Relaxed structures from a DFT study of an adlayer of CH3C on Si-terminated hexagonal MoSi2(10-11)

They can include metastable forms and reference structures, such as a clean host or a free molecule. Learned potentials proposed many of the starting structures, and made any amorphous part.

A slab (C22H33Mo18Si42), relaxed in rev-vdW-DF2 with the first 27 atoms held:
115
Lattice="10.3614 0 0 -1.1248 10.3002 0 0 0 22.5" pbc="T T F"
Si 4.466 0.665 6
Si 9.451 2.389 6.018
Si 7.545 4.098 6
Si 2.169 5.822 6.018
Si 0.262 7.532 6
Si 5.248 9.255 6.018
Si 1.502 1.751 6.596
Si 4.58 5.184 6.596
Si 7.659 8.617 6.596
Si 7.383 1.099 7.139
Mo 5.476 2.832 7.148
Si 0.1 4.532 7.139
Mo 8.555 6.265 7.148
Si 3.179 7.965 7.139
Mo 1.273 9.699 7.148
Mo 9.818 0.487 7.717
Mo 2.536 3.92 7.717
Mo 5.614 7.354 7.717
Si 3.408 1.566 8.296
Mo 8.417 3.292 8.287
Si 6.487 4.999 8.296
Mo 1.134 6.726 8.287
Si -0.796 8.433 8.296
Mo 4.213 10.159 8.287
Si 0.491 2.657 8.839
Si 3.57 6.09 8.839
Si 6.649 9.524 8.839
Si 1.385 0.342 9.339
Si 6.332 2.12 9.43
Si 4.463 3.787 9.37
Si 9.401 5.537 9.386
Si 7.493 7.278 9.442
Si 2.226 8.926 9.405
Si 8.754 1.44 9.961
Si 1.47 4.863 10.011
Si 4.634 8.316 10.063
Si 4.258 0.784 10.485
Si 7.344 4.208 10.548
Mo 5.435 5.912 10.55
Si 0.052 7.605 10.504
Mo 2.325 2.47 10.622
Mo 8.632 9.418 10.552
Mo 6.76 0.191 11.026
Mo 9.786 3.609 11.105
Mo 2.485 7.048 11.213
Mo 8.321 6.438 11.588
Si 0.281 1.269 11.66
Mo 5.252 2.951 11.713
Si 3.443 4.633 11.742
Mo 1.048 9.83 11.745
Si 7.687 2.495 12.317
Si 0.426 5.91 12.321
Si 8.645 0.085 12.64
Si 4.611 7.36 12.6
Si 3.726 10.081 12.572
Si 1.307 3.673 12.77
C 2.608 8.588 12.825
Si 6.41 5.257 12.876
C 5.411 9.096 12.929
Si 2.896 1.843 13.037
C 9.392 1.96 12.975
C 2.23 5.428 12.966
Si -0.923 8.569 12.973
Si 6.958 7.831 13.163
C 4.571 1.354 13.505
C 6.767 3.571 13.51
C -0.61 6.835 13.488
C 0.491 10.025 13.556
C 5.711 6.572 14.041
C 8.016 9.189 14.056
C 1.885 2.753 14.199
C 2.476 8.361 14.324
C 2.69 5.496 14.411
C 5.318 9.522 14.431
C 9.454 2.215 14.471
H 7.042 0.121 14.627
H 3.409 6.286 14.57
H 1.612 7.735 14.585
H 9.385 3.284 14.704
H 3.211 4.567 14.663
H 3.368 7.892 14.757
H 4.312 9.738 14.794
H 0.006 1.844 14.915
H 9.421 5.201 14.876
C 9.41 6.304 14.868
H 2.401 9.309 14.858
C 4.734 1.584 15
H 8.608 1.72 14.972
C 6.789 3.6 15.035
C 0.408 10.165 15.023
H 1.865 5.636 15.126
H 5.678 8.731 15.086
H 8.415 6.609 15.233
H 0.619 0.378 15.331
H 4.398 2.588 15.282
H 2.372 0.439 15.428
H 5.756 1.467 15.362
H 7.52 4.355 15.369
H 7.096 2.664 15.509
H 5.828 3.879 15.478
C 5.494 6.446 15.548
H 0.391 9.181 15.514
H 4.13 0.879 15.6
H -0.219 6.632 15.633
C 8.031 9.255 15.591
C 1.781 2.973 15.688
H 4.917 5.55 15.814
H 1.049 3.759 15.935
H 4.949 7.294 15.995
H 7.168 8.747 16.042
H 8.908 8.753 16.017
H 8.017 10.282 15.988
H 6.455 6.368 16.085
H 2.733 3.282 16.155
H 1.461 2.08 16.253

A slab (C22H33Mo18Si42), relaxed in rev-vdW-DF2 with the first 27 atoms held:
115
Lattice="10.3614 0 0 -1.1248 10.3002 0 0 0 22.5" pbc="T T F"
Si 4.466 0.665 6
Si 9.451 2.389 6.018
Si 7.545 4.098 6
Si 2.169 5.822 6.018
Si 0.262 7.532 6
Si 5.248 9.255 6.018
Si 1.502 1.751 6.596
Si 4.58 5.184 6.596
Si 7.659 8.617 6.596
Si 7.383 1.099 7.139
Mo 5.476 2.832 7.148
Si 0.1 4.532 7.139
Mo 8.555 6.265 7.148
Si 3.179 7.965 7.139
Mo 1.273 9.699 7.148
Mo 9.818 0.487 7.717
Mo 2.536 3.92 7.717
Mo 5.614 7.354 7.717
Si 3.408 1.566 8.296
Mo 8.417 3.292 8.287
Si 6.487 4.999 8.296
Mo 1.134 6.726 8.287
Si -0.796 8.433 8.296
Mo 4.213 10.159 8.287
Si 0.491 2.657 8.839
Si 3.57 6.09 8.839
Si 6.649 9.524 8.839
Si 1.385 0.342 9.339
Si 6.332 2.121 9.43
Si 4.463 3.787 9.37
Si 9.401 5.537 9.386
Si 7.492 7.278 9.441
Si 2.225 8.926 9.406
Si 8.754 1.44 9.961
Si 1.47 4.863 10.011
Si 4.634 8.316 10.064
Si 4.257 0.784 10.486
Si 7.344 4.21 10.549
Si 0.051 7.605 10.504
Mo 2.325 2.47 10.622
Mo 5.434 5.913 10.55
Mo 8.63 9.419 10.551
Mo 6.759 0.191 11.027
Mo 9.785 3.609 11.106
Mo 2.483 7.048 11.213
Mo 8.319 6.44 11.586
Si 0.28 1.269 11.661
Mo 5.251 2.951 11.715
Si 3.442 4.634 11.742
Mo 1.046 9.83 11.745
Si 7.686 2.494 12.317
Si 0.423 5.91 12.321
Si 8.644 0.084 12.641
Si 4.61 7.356 12.6
Si 3.723 10.077 12.573
Si 1.307 3.674 12.771
C 2.603 8.587 12.826
Si 6.418 5.255 12.877
C 5.406 9.094 12.931
Si 2.898 1.846 13.037
C 9.391 1.961 12.975
C 2.228 5.429 12.967
Si -0.927 8.567 12.971
Si 6.955 7.83 13.162
C 4.57 1.349 13.507
C 6.761 3.566 13.509
C -0.614 6.833 13.487
C 0.488 10.03 13.554
C 5.713 6.569 14.04
C 8.013 9.187 14.055
C 1.888 2.755 14.2
C 2.469 8.362 14.325
C 2.689 5.498 14.412
C 5.316 9.518 14.432
C 9.453 2.22 14.471
H 7.037 0.119 14.629
H 3.406 6.29 14.569
H 1.605 7.737 14.587
H 9.374 3.288 14.701
H 3.213 4.57 14.663
H 3.361 7.894 14.76
H 4.309 9.731 14.798
H 0.011 1.86 14.914
H 9.412 5.199 14.873
C 9.404 6.302 14.867
H 2.393 9.312 14.857
C 4.726 1.574 15.005
H 8.615 1.717 14.976
C 6.78 3.588 15.034
C 0.399 10.17 15.02
H 1.864 5.637 15.127
H 5.679 8.728 15.086
H 8.408 6.607 15.23
H 0.611 0.384 15.325
H 4.389 2.576 15.29
H 2.363 0.441 15.43
H 5.746 1.455 15.372
H 7.511 4.342 15.373
H 7.087 2.65 15.504
H 5.818 3.866 15.476
C 5.495 6.441 15.547
H 0.38 9.185 15.51
H 4.12 0.865 15.598
H -0.226 6.628 15.634
C 8.027 9.253 15.591
C 1.783 2.976 15.689
H 4.919 5.544 15.811
H 1.047 3.758 15.935
H 4.949 7.288 15.994
H 7.168 8.739 16.04
H 8.906 8.755 16.017
H 8.008 10.279 15.987
H 6.455 6.363 16.084
H 2.732 3.289 16.156
H 1.468 2.081 16.255

A slab (C22H33Mo18Si42), relaxed in rev-vdW-DF2 with the first 27 atoms held:
115
Lattice="10.3614 0 0 -1.1248 10.3002 0 0 0 22.5" pbc="T T F"
Si 4.466 0.665 6
Si 9.451 2.389 6.018
Si 7.545 4.098 6
Si 2.169 5.822 6.018
Si 0.262 7.532 6
Si 5.248 9.255 6.018
Si 1.502 1.751 6.596
Si 4.58 5.184 6.596
Si 7.659 8.617 6.596
Si 7.383 1.099 7.139
Mo 5.476 2.832 7.148
Si 0.1 4.532 7.139
Mo 8.555 6.265 7.148
Si 3.179 7.965 7.139
Mo 1.273 9.699 7.148
Mo 9.818 0.487 7.717
Mo 2.536 3.92 7.717
Mo 5.614 7.354 7.717
Si 3.408 1.566 8.296
Mo 8.417 3.292 8.287
Si 6.487 4.999 8.296
Mo 1.134 6.726 8.287
Si -0.796 8.433 8.296
Mo 4.213 10.159 8.287
Si 0.491 2.657 8.839
Si 3.57 6.09 8.839
Si 6.649 9.524 8.839
Si 1.385 0.342 9.339
Si 6.332 2.121 9.43
Si 4.463 3.787 9.37
Si 9.401 5.537 9.386
Si 7.492 7.278 9.442
Si 2.225 8.927 9.406
Si 8.753 1.44 9.961
Si 1.471 4.863 10.011
Si 4.634 8.316 10.063
Si 4.258 0.784 10.486
Si 7.344 4.209 10.548
Si 0.052 7.605 10.503
Mo 2.325 2.47 10.622
Mo 5.436 5.913 10.55
Mo 8.631 9.419 10.552
Mo 6.76 0.191 11.027
Mo 9.785 3.61 11.106
Mo 2.485 7.048 11.213
Mo 8.321 6.439 11.587
Si 0.28 1.27 11.658
Mo 5.251 2.952 11.714
Si 3.442 4.634 11.744
Mo 1.048 9.83 11.746
Si 7.686 2.494 12.317
Si 0.425 5.91 12.321
Si 8.644 0.085 12.641
Si 4.61 7.36 12.6
Si 3.725 10.08 12.573
Si 1.307 3.674 12.771
C 2.606 8.589 12.826
Si 6.413 5.258 12.877
C 5.409 9.097 12.931
Si 2.895 1.842 13.037
C 9.392 1.962 12.974
C 2.228 5.428 12.968
Si -0.925 8.569 12.972
Si 6.956 7.832 13.162
C 4.57 1.353 13.506
C 6.767 3.571 13.51
C -0.61 6.835 13.488
C 0.492 10.029 13.556
C 5.711 6.572 14.04
C 8.016 9.189 14.055
C 1.884 2.752 14.199
C 2.474 8.362 14.325
C 2.687 5.498 14.413
C 5.316 9.521 14.433
C 9.453 2.215 14.471
H 7.04 0.12 14.631
H 3.409 6.285 14.57
H 1.61 7.738 14.586
H 9.38 3.284 14.706
H 3.204 4.567 14.667
H 3.366 7.892 14.758
H 4.31 9.736 14.798
H 0.007 1.848 14.915
H 9.419 5.202 14.876
C 9.407 6.305 14.868
H 2.4 9.311 14.859
C 4.731 1.583 15.002
H 8.61 1.716 14.972
C 6.788 3.598 15.035
C 0.406 10.167 15.023
H 1.862 5.643 15.127
H 5.678 8.729 15.087
H 8.41 6.608 15.227
H 0.618 0.382 15.33
H 4.394 2.586 15.284
H 2.371 0.438 15.431
H 5.753 1.466 15.365
H 7.52 4.351 15.371
H 7.093 2.66 15.507
H 5.827 3.878 15.477
C 5.493 6.445 15.547
H 0.386 9.182 15.512
H 4.127 0.877 15.6
H -0.225 6.635 15.635
C 8.03 9.255 15.591
C 1.778 2.972 15.689
H 4.917 5.548 15.812
H 1.05 3.761 15.935
H 4.946 7.292 15.994
H 7.168 8.745 16.041
H 8.908 8.754 16.018
H 8.014 10.281 15.987
H 6.453 6.368 16.084
H 2.73 3.275 16.158
H 1.453 2.079 16.252

A slab (C24H36Mo18Si42), relaxed in rev-vdW-DF2 with the first 27 atoms held:
120
Lattice="10.3614 0 0 -1.1248 10.3002 0 0 0 22.5" pbc="T T F"
Si 4.466 0.665 6
Si 9.451 2.389 6.018
Si 7.545 4.098 6
Si 2.169 5.822 6.018
Si 0.262 7.532 6
Si 5.248 9.255 6.018
Si 1.502 1.751 6.596
Si 4.58 5.184 6.596
Si 7.659 8.617 6.596
Si 7.383 1.099 7.139
Mo 5.476 2.832 7.148
Si 0.1 4.532 7.139
Mo 8.555 6.265 7.148
Si 3.179 7.965 7.139
Mo 1.273 9.699 7.148
Mo 9.818 0.487 7.717
Mo 2.536 3.92 7.717
Mo 5.614 7.354 7.717
Si 3.408 1.566 8.296
Mo 8.417 3.292 8.287
Si 6.487 4.999 8.296
Mo 1.134 6.726 8.287
Si -0.796 8.433 8.296
Mo 4.213 10.159 8.287
Si 0.491 2.657 8.839
Si 3.57 6.09 8.839
Si 6.649 9.524 8.839
Si 1.395 0.34 9.321
Si 6.337 2.116 9.431
Si 4.477 3.779 9.355
Si 9.388 5.536 9.384
Si 7.486 7.29 9.397
Si 2.235 8.904 9.415
Si 8.742 1.442 9.945
Si 1.445 4.884 10.084
Si 4.652 8.312 10.06
Si 4.26 0.787 10.498
Si 7.337 4.22 10.548
Mo 5.413 5.907 10.544
Si 0.069 7.611 10.521
Mo 8.626 9.426 10.544
Mo 2.321 2.491 10.659
Mo 6.762 0.18 11.021
Mo 9.771 3.6 11.117
Mo 2.519 7.073 11.268
Mo 8.299 6.49 11.537
Si 0.284 1.255 11.607
Si 3.459 4.626 11.613
Mo 5.289 2.909 11.724
Mo 1.057 9.82 11.735
Si 7.703 2.526 12.313
Si 0.23 5.889 12.397
Si 8.639 0.173 12.614
Si 4.708 7.238 12.625
Si 3.729 10.039 12.565
C 2.602 8.566 12.825
C 9.431 2.014 12.94
Si 1.187 3.477 12.899
Si 6.626 5.295 12.914
Si 9.404 8.674 12.945
C 5.38 9.05 12.908
Si 2.907 1.724 13.034
Si 6.985 7.943 13.119
C 2.905 5.324 13.269
C 4.621 1.333 13.492
C 6.77 3.563 13.525
C 9.504 6.921 13.478
C 0.573 9.861 13.577
C 1.537 5.341 13.668
C 8 9.335 14.035
H 4.813 4.691 14.089
C 5.916 6.633 14.071
C 1.88 2.528 14.274
C 2.525 8.122 14.28
C 3.791 4.885 14.383
C 5.274 9.473 14.405
C 9.447 2.173 14.455
H 3.338 7.424 14.537
H 1.59 7.594 14.458
H 6.945 0.105 14.585
H 3.369 3.892 14.615
H 9.456 3.228 14.764
C 8.967 6.521 14.836
H 4.258 9.622 14.775
H -0.052 1.681 14.891
H 8.546 1.723 14.892
H 8.84 5.431 14.907
C 4.74 1.487 15.007
C 6.774 3.501 15.049
H 7.985 6.947 15.045
H 2.604 8.934 15.007
C 0.514 9.879 15.048
C 1.19 5.352 15.146
H 5.68 8.709 15.062
H 3.738 5.507 15.278
H 0.83 0.225 15.391
H 5.746 1.338 15.398
H 4.402 2.466 15.354
H 7.511 4.219 15.448
H 0.281 4.782 15.352
H 4.115 0.752 15.541
H 7.058 2.533 15.47
H 5.814 3.761 15.511
H 1.021 6.363 15.525
H 0.322 8.877 15.461
H 1.436 10.257 15.497
C 5.727 6.619 15.597
C 8.017 9.462 15.564
H 9.6 6.836 15.682
C 1.858 2.559 15.788
H 1.982 4.93 15.762
H 9.417 0.163 15.916
H 4.797 7.111 15.929
H 5.71 5.608 16.018
H 8.717 8.759 16.031
H 7.043 9.257 16.023
H 6.543 7.14 16.123
H 2.051 1.584 16.248
H 0.897 2.901 16.2
H 2.623 3.222 16.236
